Relaxed structures: P4/mmm FePd(100) on Fm-3m SrO(100)

4 cells of FePd(100) on 3 of SrO(100), with [001] along [011]; the film is strained by +1.1% and −2.2% in the plane and +0.6% along its normal. The learned potential PET-MAD placed the film on the substrate, for up to three pairs of terminations. DFT then relaxed up to 6 Å on each side of the interface, with the rest of the substrate held and the rest of the film rigid, and the same atoms of each slab alone.

The strained slab of P4/mmm FePd(100) alone (20 Fe and 20 Pd atoms), relaxed in r2SCAN+rVV10:
40
Lattice="3.6408 0 0 0 10.9224 0 0 0 25.6" pbc="T T F"
Fe 1.828 1.446 6.883
Fe 1.828 4.176 6.883
Fe 1.828 6.907 6.883
Fe 1.828 9.638 6.883
Pd 0.007 0.081 7.993
Pd 0.007 2.811 7.993
Pd 0.007 5.542 7.993
Pd 0.007 8.272 7.993
Fe 1.828 1.446 9.372
Fe 1.828 4.176 9.372
Fe 1.828 6.907 9.372
Fe 1.828 9.638 9.372
Pd 0.007 0.081 10.757
Pd 0.007 2.811 10.757
Pd 0.007 5.542 10.757
Pd 0.007 8.273 10.757
Fe 1.828 1.446 12.121
Fe 1.828 4.176 12.121
Fe 1.828 6.907 12.121
Fe 1.828 9.638 12.121
Pd 0.007 0.081 13.479
Pd 0.007 2.811 13.479
Pd 0.007 5.542 13.479
Pd 0.007 8.272 13.479
Fe 1.828 1.446 14.836
Fe 1.828 4.176 14.836
Fe 1.828 6.907 14.836
Fe 1.828 9.638 14.836
Pd 0.007 0.081 16.194
Pd 0.007 2.811 16.194
Pd 0.007 5.542 16.194
Pd 0.007 8.272 16.194
Fe 1.828 1.446 17.552
Fe 1.828 4.176 17.552
Fe 1.828 6.907 17.552
Fe 1.828 9.638 17.552
Pd 0.007 0.081 18.909
Pd 0.007 2.811 18.909
Pd 0.007 5.542 18.909
Pd 0.007 8.272 18.909

The interface (20 Fe, 21 O, 20 Pd and 21 Sr atoms), relaxed in r2SCAN+rVV10:
82
Lattice="3.6408 0 0 0 10.9224 0 0 0 43.2" pbc="T T F"
Sr 3.64 0 6.628
Sr 3.64 3.641 6.628
Sr 3.64 7.282 6.628
O 1.819 1.816 6.699
O 1.819 5.457 6.699
O 1.819 9.098 6.699
O 3.639 0.001 9.179
Sr 1.821 1.822 9.178
O 3.639 3.642 9.179
Sr 1.821 5.463 9.178
O 3.639 7.283 9.179
Sr 1.821 9.104 9.178
Sr 0 0 11.759
O 1.82 1.82 11.759
Sr 0 3.641 11.759
O 1.82 5.461 11.759
Sr 0 7.282 11.759
O 1.82 9.102 11.759
O 0 0 14.334
Sr 1.82 1.82 14.334
O 0 3.641 14.334
Sr 1.82 5.461 14.334
O 0 7.282 14.334
Sr 1.82 9.102 14.334
Sr 0 0 16.908
O 1.82 1.82 16.908
Sr 0 3.641 16.908
O 1.82 5.461 16.908
Sr 0 7.282 16.908
O 1.82 9.102 16.908
Sr 1.823 1.82 19.488
O 0.002 3.646 19.496
Sr 1.823 5.463 19.474
O 0.002 7.281 19.474
Sr 1.823 9.099 19.473
O 0.002 10.916 19.493
O 1.825 1.816 21.997
O 1.825 5.492 21.981
Sr 0.004 7.282 22.037
O 1.825 9.07 21.979
Sr 0.004 3.651 22.066
Sr 0.004 10.908 22.062
Pd 1.826 5.847 24.238
Pd 1.826 8.739 24.235
Pd 1.826 0.533 24.444
Pd 1.826 3.141 24.454
Fe 0.006 7.295 25.598
Fe 0.006 4.58 25.706
Fe 0.006 10.01 25.699
Fe 0.006 1.833 25.824
Pd 1.826 5.947 26.99
Pd 1.826 8.643 26.989
Pd 1.826 0.446 27.091
Pd 1.826 3.22 27.097
Fe 0.006 1.831 28.428
Fe 0.006 4.597 28.425
Fe 0.006 7.295 28.419
Fe 0.006 9.992 28.424
Pd 1.826 0.468 29.759
Pd 1.826 3.198 29.759
Pd 1.826 5.929 29.759
Pd 1.826 8.659 29.759
Fe 0.006 1.833 31.116
Fe 0.006 4.564 31.116
Fe 0.006 7.294 31.116
Fe 0.006 10.025 31.116
Pd 1.826 0.468 32.474
Pd 1.826 3.198 32.474
Pd 1.826 5.929 32.474
Pd 1.826 8.659 32.474
Fe 0.006 1.833 33.831
Fe 0.006 4.564 33.831
Fe 0.006 7.294 33.831
Fe 0.006 10.025 33.831
Pd 1.826 0.468 35.189
Pd 1.826 3.198 35.189
Pd 1.826 5.929 35.189
Pd 1.826 8.659 35.189
Fe 0.006 1.833 36.547
Fe 0.006 4.564 36.547
Fe 0.006 7.294 36.547
Fe 0.006 10.025 36.547

The strained slab of P4/mmm FePd(100) alone (20 Fe and 20 Pd atoms), relaxed in r2SCAN+rVV10:
40
Lattice="3.6408 0 0 0 10.9224 0 0 0 25.6" pbc="T T F"
Pd 1.825 0.466 6.721
Pd 1.825 3.197 6.721
Pd 1.825 5.928 6.721
Pd 1.825 8.658 6.721
Fe 0.005 1.832 8.051
Fe 0.005 4.562 8.051
Fe 0.005 7.293 8.051
Fe 0.005 10.023 8.051
Pd 1.825 0.466 9.41
Pd 1.825 3.197 9.41
Pd 1.825 5.927 9.41
Pd 1.825 8.658 9.41
Fe 0.005 1.831 10.792
Fe 0.005 4.562 10.792
Fe 0.005 7.293 10.792
Fe 0.005 10.023 10.792
Pd 1.825 0.466 12.121
Pd 1.825 3.197 12.121
Pd 1.825 5.927 12.121
Pd 1.825 8.658 12.121
Fe 0.005 1.831 13.479
Fe 0.005 4.562 13.479
Fe 0.005 7.293 13.479
Fe 0.005 10.023 13.479
Pd 1.825 0.466 14.836
Pd 1.825 3.197 14.836
Pd 1.825 5.927 14.836
Pd 1.825 8.658 14.836
Fe 0.005 1.831 16.194
Fe 0.005 4.562 16.194
Fe 0.005 7.293 16.194
Fe 0.005 10.023 16.194
Pd 1.825 0.466 17.552
Pd 1.825 3.197 17.552
Pd 1.825 5.927 17.552
Pd 1.825 8.658 17.552
Fe 0.005 1.831 18.909
Fe 0.005 4.562 18.909
Fe 0.005 7.293 18.909
Fe 0.005 10.023 18.909
